Relaxed structures from a DFT study of CH3C(C)CH2 adsorbed on Al-terminated Al3Ta(110)

They can include metastable forms and reference structures, such as a clean host or a free molecule. Learned potentials proposed many of the starting structures, and made any amorphous part.

A slab (Al66C4H5Ta18), relaxed in rev-vdW-DF2 with the first 48 atoms held:
93
Lattice="10.8783 0 0 -2.7196 12.8247 0 0 0 25" pbc="T T F"
Al 1.36 2.138 6
Al 4.079 2.138 6
Al 6.799 2.138 6
Al 9.518 2.138 6
Al -1.36 6.412 6
Al 1.36 6.412 6
Al 4.079 6.412 6
Al 6.799 6.412 6
Al -1.36 10.687 6
Al 1.36 10.687 6
Al 4.079 10.687 6
Al 6.799 10.687 6
Al 0 0 7.36
Ta 2.72 0 7.36
Al 5.439 0 7.36
Ta 8.159 0 7.36
Ta 0 4.275 7.36
Al 2.72 4.275 7.36
Ta 5.439 4.275 7.36
Al 8.159 4.275 7.36
Al 0 8.55 7.36
Ta 2.72 8.55 7.36
Al 5.439 8.55 7.36
Ta 8.159 8.55 7.36
Al 1.36 2.138 8.72
Al 4.079 2.138 8.72
Al 6.799 2.138 8.72
Al 9.518 2.138 8.72
Al -1.36 6.412 8.72
Al 1.36 6.412 8.72
Al 4.079 6.412 8.72
Al 6.799 6.412 8.72
Al -1.36 10.687 8.72
Al 1.36 10.687 8.72
Al 4.079 10.687 8.72
Al 6.799 10.687 8.72
Ta 0 0 10.079
Al 2.72 0 10.079
Ta 5.439 0 10.079
Al 8.159 0 10.079
Al 0 4.275 10.079
Ta 2.72 4.275 10.079
Al 5.439 4.275 10.079
Ta 8.159 4.275 10.079
Ta 0 8.55 10.079
Al 2.72 8.55 10.079
Ta 5.439 8.55 10.079
Al 8.159 8.55 10.079
Al 1.357 2.146 11.405
Al 4.086 2.141 11.402
Al -1.359 6.408 11.409
Al 1.359 6.418 11.419
Al 4.077 6.426 11.418
Al 6.793 6.413 11.415
Al -1.356 10.686 11.404
Al 1.368 10.681 11.392
Al 6.797 10.698 11.374
Al 6.806 2.125 11.451
Al 9.517 2.128 11.474
Al 4.085 10.701 11.486
Ta 8.188 0.015 12.795
Ta 0.003 4.277 12.793
Ta 5.436 4.276 12.791
Ta 8.154 8.542 12.794
Ta 2.711 8.572 12.808
Ta 0.007 12.811 12.764
Al 2.719 12.807 12.909
Al 0.032 0.028 12.951
Al 2.719 4.283 13
Al 8.159 4.259 12.974
Al -0.005 8.544 12.992
Al 5.42 8.601 13.076
Al 1.391 2.132 14.046
Al 4.035 2.124 14.038
Al -1.355 10.689 14.037
Al 1.345 10.677 14.017
Al 6.834 10.704 13.966
Al 6.668 2.163 14.14
Al -1.353 6.413 14.056
Al 1.36 6.42 14.055
Al 4.077 6.418 14.057
Al 6.787 6.417 14.053
Al 9.62 2.162 14.188
Al 4.077 10.814 14.318
C 8.12 1.149 14.963
C 5.369 12.816 15.756
C 4.173 11.983 16.044
H 3.24 12.569 16.024
H 7.53 12.796 16.106
C 6.595 12.437 16.564
H 6.667 11.357 16.773
H 4.255 11.421 16.985
H 9.21 0.111 17.546

A slab (Al66C4H5Ta18), relaxed in rev-vdW-DF2 with the first 48 atoms held:
93
Lattice="10.8783 0 0 -2.7196 12.8247 0 0 0 25" pbc="T T F"
Al 1.36 2.138 6
Al 4.079 2.138 6
Al 6.799 2.138 6
Al 9.518 2.138 6
Al -1.36 6.412 6
Al 1.36 6.412 6
Al 4.079 6.412 6
Al 6.799 6.412 6
Al -1.36 10.687 6
Al 1.36 10.687 6
Al 4.079 10.687 6
Al 6.799 10.687 6
Al 0 0 7.36
Ta 2.72 0 7.36
Al 5.439 0 7.36
Ta 8.159 0 7.36
Ta 0 4.275 7.36
Al 2.72 4.275 7.36
Ta 5.439 4.275 7.36
Al 8.159 4.275 7.36
Al 0 8.55 7.36
Ta 2.72 8.55 7.36
Al 5.439 8.55 7.36
Ta 8.159 8.55 7.36
Al 1.36 2.138 8.72
Al 4.079 2.138 8.72
Al 6.799 2.138 8.72
Al 9.518 2.138 8.72
Al -1.36 6.412 8.72
Al 1.36 6.412 8.72
Al 4.079 6.412 8.72
Al 6.799 6.412 8.72
Al -1.36 10.687 8.72
Al 1.36 10.687 8.72
Al 4.079 10.687 8.72
Al 6.799 10.687 8.72
Ta 0 0 10.079
Al 2.72 0 10.079
Ta 5.439 0 10.079
Al 8.159 0 10.079
Al 0 4.275 10.079
Ta 2.72 4.275 10.079
Al 5.439 4.275 10.079
Ta 8.159 4.275 10.079
Ta 0 8.55 10.079
Al 2.72 8.55 10.079
Ta 5.439 8.55 10.079
Al 8.159 8.55 10.079
Al 1.358 2.134 11.411
Al 4.082 2.136 11.411
Al 6.799 2.134 11.412
Al 9.517 2.133 11.412
Al -1.357 6.409 11.399
Al 6.795 6.407 11.402
Al -1.358 10.687 11.408
Al 1.362 10.681 11.423
Al 4.081 10.68 11.41
Al 6.799 10.685 11.406
Al 1.364 6.423 11.458
Al 4.076 6.421 11.47
Ta 2.722 -0.001 12.801
Ta -0.006 4.273 12.783
Ta 5.443 4.268 12.786
Ta 8.162 8.558 12.772
Ta 5.439 12.815 12.784
Al 2.72 4.258 12.94
Ta 2.724 8.503 12.871
Al -0.001 0.001 12.995
Al 8.158 4.268 13.003
Al -0.018 8.548 12.954
Al 5.463 8.539 12.954
Al 2.72 12.802 13.01
Al 6.799 2.13 14.049
Al 6.834 6.414 14.045
Al 9.477 6.416 14.039
Al -1.354 10.687 14.049
Al 4.083 10.673 14.048
Al 6.796 10.689 14.046
Al 1.349 2.13 14.062
Al 4.089 2.123 14.059
Al 9.518 2.135 14.051
Al 1.249 6.316 14.149
Al 1.363 10.653 14.098
Al 4.182 6.327 14.184
C 2.707 7.411 14.882
C 2.602 8.099 16.176
H 0.472 8.333 16.22
H 4.639 8.822 16.248
C 1.432 8.533 16.708
C 3.893 8.351 16.917
H 4.332 7.395 17.25
H 1.4 9.06 17.663
H 3.753 8.995 17.796

A slab (Al66C4H5Ta18), relaxed in rev-vdW-DF2 with the first 48 atoms held:
93
Lattice="10.8783 0 0 -2.7196 12.8247 0 0 0 25" pbc="T T F"
Al 1.36 2.138 6
Al 4.079 2.138 6
Al 6.799 2.138 6
Al 9.518 2.138 6
Al -1.36 6.412 6
Al 1.36 6.412 6
Al 4.079 6.412 6
Al 6.799 6.412 6
Al -1.36 10.687 6
Al 1.36 10.687 6
Al 4.079 10.687 6
Al 6.799 10.687 6
Al 0 0 7.36
Ta 2.72 0 7.36
Al 5.439 0 7.36
Ta 8.159 0 7.36
Ta 0 4.275 7.36
Al 2.72 4.275 7.36
Ta 5.439 4.275 7.36
Al 8.159 4.275 7.36
Al 0 8.55 7.36
Ta 2.72 8.55 7.36
Al 5.439 8.55 7.36
Ta 8.159 8.55 7.36
Al 1.36 2.138 8.72
Al 4.079 2.138 8.72
Al 6.799 2.138 8.72
Al 9.518 2.138 8.72
Al -1.36 6.412 8.72
Al 1.36 6.412 8.72
Al 4.079 6.412 8.72
Al 6.799 6.412 8.72
Al -1.36 10.687 8.72
Al 1.36 10.687 8.72
Al 4.079 10.687 8.72
Al 6.799 10.687 8.72
Ta 0 0 10.079
Al 2.72 0 10.079
Ta 5.439 0 10.079
Al 8.159 0 10.079
Al 0 4.275 10.079
Ta 2.72 4.275 10.079
Al 5.439 4.275 10.079
Ta 8.159 4.275 10.079
Ta 0 8.55 10.079
Al 2.72 8.55 10.079
Ta 5.439 8.55 10.079
Al 8.159 8.55 10.079
Al 1.353 2.133 11.416
Al 4.077 2.139 11.411
Al 6.797 2.135 11.418
Al 9.518 2.128 11.42
Al 1.353 6.402 11.411
Al 4.08 6.408 11.411
Al 6.806 6.421 11.426
Al -1.36 10.686 11.373
Al 1.361 10.687 11.405
Al 4.083 10.694 11.398
Al 9.514 6.419 11.464
Al 6.801 10.682 11.482
Ta 2.715 0 12.782
Ta -0.005 4.267 12.802
Ta 5.436 4.278 12.794
Ta 8.186 8.549 12.767
Ta 2.719 8.56 12.771
Ta 5.426 12.807 12.816
Al 5.434 8.565 12.917
Al 5.43 0.006 12.993
Al 2.716 4.274 13.01
Al 8.157 4.272 12.979
Al 0.025 8.524 12.958
Al 8.138 12.748 13.071
Al 1.351 2.127 14.045
Al -1.311 10.665 13.975
Al 1.365 10.684 14.042
Al 4.071 10.699 14.026
Al 4.08 2.14 14.05
Al 6.8 2.121 14.063
Al 9.513 2.116 14.067
Al 1.376 6.418 14.059
Al 4.05 6.429 14.053
Al 6.722 6.391 14.083
Al -1.327 6.392 14.171
Al 6.8 10.492 14.329
C 8.131 7.635 14.845
C 7.625 8.153 16.03
C 7.175 9.578 16.153
H 8.076 10.172 16.433
H 6.47 9.708 16.992
H 7.841 6.285 17.116
C 7.544 7.329 17.291
H 6.521 7.349 17.703
H 8.199 7.758 18.07

A slab (Al66C4H5Ta18), relaxed in rev-vdW-DF2 with the first 48 atoms held:
93
Lattice="10.8783 0 0 -2.7196 12.8247 0 0 0 25" pbc="T T F"
Al 1.36 2.138 6
Al 4.079 2.138 6
Al 6.799 2.138 6
Al 9.518 2.138 6
Al -1.36 6.412 6
Al 1.36 6.412 6
Al 4.079 6.412 6
Al 6.799 6.412 6
Al -1.36 10.687 6
Al 1.36 10.687 6
Al 4.079 10.687 6
Al 6.799 10.687 6
Al 0 0 7.36
Ta 2.72 0 7.36
Al 5.439 0 7.36
Ta 8.159 0 7.36
Ta 0 4.275 7.36
Al 2.72 4.275 7.36
Ta 5.439 4.275 7.36
Al 8.159 4.275 7.36
Al 0 8.55 7.36
Ta 2.72 8.55 7.36
Al 5.439 8.55 7.36
Ta 8.159 8.55 7.36
Al 1.36 2.138 8.72
Al 4.079 2.138 8.72
Al 6.799 2.138 8.72
Al 9.518 2.138 8.72
Al -1.36 6.412 8.72
Al 1.36 6.412 8.72
Al 4.079 6.412 8.72
Al 6.799 6.412 8.72
Al -1.36 10.687 8.72
Al 1.36 10.687 8.72
Al 4.079 10.687 8.72
Al 6.799 10.687 8.72
Ta 0 0 10.079
Al 2.72 0 10.079
Ta 5.439 0 10.079
Al 8.159 0 10.079
Al 0 4.275 10.079
Ta 2.72 4.275 10.079
Al 5.439 4.275 10.079
Ta 8.159 4.275 10.079
Ta 0 8.55 10.079
Al 2.72 8.55 10.079
Ta 5.439 8.55 10.079
Al 8.159 8.55 10.079
Al 1.354 2.147 11.411
Al 4.081 2.143 11.411
Al 6.805 2.129 11.425
Al -1.359 6.408 11.41
Al 1.359 6.416 11.421
Al 4.077 6.426 11.418
Al 6.792 6.415 11.413
Al -1.358 10.688 11.407
Al 1.364 10.681 11.398
Al 6.798 10.688 11.373
Al 9.514 2.129 11.466
Al 4.081 10.692 11.483
Ta 8.186 -0.001 12.768
Ta -0.004 4.275 12.799
Ta 5.437 4.281 12.797
Ta 8.153 8.543 12.789
Ta 2.708 8.574 12.808
Ta -0.001 12.816 12.771
Al 2.713 12.812 12.918
Al 0.026 0.023 12.959
Al 2.717 4.28 13.013
Al 8.157 4.274 12.976
Al -0.006 8.546 12.994
Al 5.416 8.625 13.07
Al 6.789 6.428 14.05
Al -1.353 10.69 14.044
Al 1.352 10.676 14.026
Al 6.848 10.707 13.976
Al 1.376 2.131 14.058
Al 4.05 2.123 14.053
Al 6.722 2.161 14.083
Al -1.357 6.415 14.058
Al 1.361 6.425 14.056
Al 4.073 6.429 14.058
Al 9.551 2.155 14.17
Al 4.08 10.884 14.329
C 8.128 0.914 14.845
C 7.626 0.395 16.031
C 4.455 11.795 16.154
H 5.355 11.199 16.436
H 3.749 11.665 16.991
H 7.841 2.264 17.114
C 7.55 1.219 17.292
H 6.53 1.193 17.713
H 8.213 0.793 18.066

A slab (Al66C4H5Ta18), relaxed in rev-vdW-DF2 with the first 48 atoms held:
93
Lattice="10.8783 0 0 -2.7196 12.8247 0 0 0 25" pbc="T T F"
Al 1.36 2.138 6
Al 4.079 2.138 6
Al 6.799 2.138 6
Al 9.518 2.138 6
Al -1.36 6.412 6
Al 1.36 6.412 6
Al 4.079 6.412 6
Al 6.799 6.412 6
Al -1.36 10.687 6
Al 1.36 10.687 6
Al 4.079 10.687 6
Al 6.799 10.687 6
Al 0 0 7.36
Ta 2.72 0 7.36
Al 5.439 0 7.36
Ta 8.159 0 7.36
Ta 0 4.275 7.36
Al 2.72 4.275 7.36
Ta 5.439 4.275 7.36
Al 8.159 4.275 7.36
Al 0 8.55 7.36
Ta 2.72 8.55 7.36
Al 5.439 8.55 7.36
Ta 8.159 8.55 7.36
Al 1.36 2.138 8.72
Al 4.079 2.138 8.72
Al 6.799 2.138 8.72
Al 9.518 2.138 8.72
Al -1.36 6.412 8.72
Al 1.36 6.412 8.72
Al 4.079 6.412 8.72
Al 6.799 6.412 8.72
Al -1.36 10.687 8.72
Al 1.36 10.687 8.72
Al 4.079 10.687 8.72
Al 6.799 10.687 8.72
Ta 0 0 10.079
Al 2.72 0 10.079
Ta 5.439 0 10.079
Al 8.159 0 10.079
Al 0 4.275 10.079
Ta 2.72 4.275 10.079
Al 5.439 4.275 10.079
Ta 8.159 4.275 10.079
Ta 0 8.55 10.079
Al 2.72 8.55 10.079
Ta 5.439 8.55 10.079
Al 8.159 8.55 10.079
Al 1.354 2.14 11.406
Al 4.075 2.145 11.41
Al 6.8 2.127 11.423
Al 9.518 2.127 11.419
Al 1.355 6.408 11.41
Al 4.079 6.414 11.412
Al 6.798 6.412 11.411
Al 9.517 6.41 11.408
Al -1.361 10.683 11.408
Al 1.367 10.69 11.407
Al 4.083 10.692 11.421
Al 6.796 10.7 11.47
Ta 2.713 0.024 12.759
Ta -0.008 4.268 12.786
Ta 5.435 4.28 12.795
Ta 8.161 8.528 12.777
Ta 2.708 8.555 12.779
Al 5.4 0.017 12.943
Ta 5.41 12.755 12.928
Al 2.711 4.276 12.994
Al 8.154 4.258 13.008
Al -0.01 8.54 12.995
Al 5.436 8.546 12.973
Al -2.71 12.803 12.976
Al 1.343 2.134 14.043
Al 9.518 6.403 14.044
Al 4.069 2.144 14.053
Al 6.787 2.14 14.077
Al 9.504 2.124 14.069
Al 1.357 6.418 14.05
Al 4.063 6.413 14.058
Al 6.801 6.4 14.052
Al 3.852 10.633 14.119
Al -1.317 10.704 14.05
Al 1.276 10.701 14.053
Al 6.994 10.603 14.165
C 5.488 11.588 14.849
H 3.095 12.779 15.659
C 4.687 11.325 16.006
C 3.366 11.826 16.123
H 5.803 9.569 16.64
H 2.745 11.509 16.965
C 5.175 10.364 17.071
H 4.343 9.904 17.624
H 5.794 10.917 17.797
